Relaxed point defects in AgCu2Sc2 (I4/mmm)

Each is one defect in a periodic cell, named by the atoms that it adds and removes. Nearby atoms may have rearranged, and its site needn't be the most stable one. Unless it was free, the lattice is the bulk crystal's, which may come from another functional.

One Cu vacancy (Ag10Cu19Sc20), relaxed in r2SCAN:
49
Lattice="-4.9533 -1.6511 -7.7502 -3.3022 -9.9067 0 -9.9067 3.3022 0" pbc="T T T"
Ag -14.876 -8.264 -7.689
Ag -11.559 -8.274 -7.741
Ag -8.245 -8.267 -7.688
Ag -14.885 -4.962 -7.681
Ag -14.872 -1.635 -7.726
Sc -13.208 -6.567 -5.96
Sc -9.935 -6.617 -5.97
Sc -6.623 -6.577 -5.957
Sc -13.171 -3.279 -5.973
Sc -9.878 -3.325 -5.991
Sc -9.903 -0.015 -5.954
Sc -9.931 -9.924 -5.92
Sc -16.525 -6.621 -5.892
Sc -6.605 -3.296 -5.909
Sc -13.193 -0.023 -5.926
Cu -8.262 -8.263 -4.466
Cu -11.643 -8.211 -4.474
Cu -8.317 -5.023 -4.469
Cu -4.952 -4.952 -4.46
Cu -14.823 -4.864 -4.49
Cu -11.546 -4.943 -4.46
Cu -11.467 -1.707 -4.475
Cu -11.548 1.647 -4.464
Cu -8.257 -1.66 -4.447
Cu -6.465 -9.771 -3.259
Cu -13.243 -6.563 -3.252
Cu -9.943 -6.639 -3.271
Cu -6.614 -6.596 -3.261
Cu -6.735 -3.442 -3.26
Cu -3.166 -3.432 -3.28
Cu -13.174 -3.273 -3.275
Cu -9.871 -3.331 -3.278
Cu -9.904 0 -3.256
Cu -6.738 0.125 -3.274
Sc -4.951 -1.652 -2.237
Sc -8.262 -8.273 -1.8
Sc -4.925 -8.205 -1.756
Sc -11.553 -4.949 -1.761
Sc -4.942 -4.938 -1.793
Sc -11.519 -1.683 -1.756
Sc -8.242 -1.655 -1.784
Sc -1.672 -1.649 -1.793
Sc -8.293 -4.99 -1.745
Sc -8.29 1.677 -1.748
Ag -6.543 -3.249 -0.078
Ag -3.329 -3.25 -0.058
Ag -6.55 -0.041 -0.062
Ag -3.334 -0.04 -0.058
Ag -3.318 -9.901 -0.002
